Relaxed structures: LaY3P4

Films of LaY3P4 with (100) faces were cut to different thicknesses. Each has the bulk's composition, and bare surfaces. The in-plane lattice was held at the bulk's, and all atoms relaxed.

The (100) surface of LaY3P4 (I4/mmm), 5.8 Å film, relaxed in PBE (VASP):
16
Lattice="11.5232 0 0 0 5.7766 0 0 0 15.8883" pbc="T T F"
La 5.762 2.888 6.34
P 5.762 0 6.404
P 2.804 2.888 6.472
P 8.719 2.888 6.472
P 0 0 6.591
Y 2.82 0 6.668
Y 8.703 0 6.668
Y 0 2.888 6.727
Y 5.762 0 9.162
Y 2.941 2.888 9.22
Y 8.582 2.888 9.22
P 5.762 2.888 9.297
P 2.957 0 9.417
P 8.566 0 9.417
La 0 0 9.548
P 0 2.888 9.485

The (100) surface of LaY3P4 (I4/mmm), 8.7 Å film, relaxed in PBE (VASP):
24
Lattice="11.5232 0 0 0 5.7766 0 0 0 18.7766" pbc="T T F"
P 0 0 6.416
P 5.762 0 6.518
P 2.815 2.888 6.526
La 5.762 2.888 6.467
P 8.709 2.888 6.526
Y 2.852 0 6.645
Y 8.671 0 6.645
Y 0 2.888 6.623
La 0 0 9.388
P 2.938 0 9.388
Y 5.762 0 9.388
P 8.585 0 9.388
P 0 2.888 9.388
Y 2.902 2.888 9.388
P 5.762 2.888 9.388
Y 8.621 2.888 9.388
Y 2.852 0 12.132
Y 8.671 0 12.132
Y 0 2.888 12.154
P 5.762 0 12.258
P 2.815 2.888 12.251
La 5.762 2.888 12.309
P 8.709 2.888 12.251
P 0 0 12.361

The (100) surface of LaY3P4 (I4/mmm), 11.6 Å film, relaxed in PBE (VASP):
32
Lattice="11.5232 0 0 0 5.7766 0 0 0 21.6649" pbc="T T F"
P 0 0 6.445
La 5.762 2.888 6.387
P 5.762 0 6.49
P 2.811 2.888 6.526
P 8.712 2.888 6.526
Y 2.84 0 6.676
Y 8.683 0 6.676
Y 0 2.888 6.661
Y 5.762 0 9.344
P 5.762 2.888 9.301
La 0 0 9.441
P 2.939 0 9.421
P 8.585 0 9.421
P 0 2.888 9.441
Y 2.893 2.888 9.372
Y 8.63 2.888 9.372
P 5.762 0 12.224
P 2.823 2.888 12.244
La 5.762 2.888 12.224
P 8.7 2.888 12.244
Y 2.869 0 12.293
Y 8.655 0 12.293
Y 0 2.888 12.321
P 0 0 12.364
Y 5.762 0 15.004
Y 2.922 2.888 14.989
Y 8.602 2.888 14.989
P 2.95 0 15.139
P 8.573 0 15.139
P 0 2.888 15.175
P 5.762 2.888 15.22
La 0 0 15.278

The (100) surface of LaY3P4 (I4/mmm), 14.4 Å film, relaxed in PBE (VASP):
40
Lattice="11.5232 0 0 0 5.7766 0 0 0 24.5532" pbc="T T F"
P 0 0 6.406
La 5.762 2.888 6.424
P 5.762 0 6.508
P 2.814 2.888 6.536
P 8.709 2.888 6.536
Y 0 2.888 6.637
Y 2.851 0 6.672
Y 8.672 0 6.672
P 5.762 2.888 9.329
La 0 0 9.38
P 2.941 0 9.42
Y 5.762 0 9.377
P 8.582 0 9.42
P 0 2.888 9.417
Y 2.896 2.888 9.398
Y 8.627 2.888 9.398
P 0 0 12.277
Y 2.881 0 12.277
P 5.762 0 12.277
Y 8.642 0 12.277
Y 0 2.888 12.277
P 2.824 2.888 12.277
La 5.762 2.888 12.277
P 8.7 2.888 12.277
P 2.941 0 15.133
P 8.582 0 15.133
P 0 2.888 15.136
La 0 0 15.173
Y 5.762 0 15.177
Y 2.896 2.888 15.155
P 5.762 2.888 15.224
Y 8.627 2.888 15.155
Y 2.851 0 17.881
Y 8.672 0 17.881
Y 0 2.888 17.916
P 5.762 0 18.045
P 2.814 2.888 18.018
P 8.709 2.888 18.018
P 0 0 18.148
La 5.762 2.888 18.129
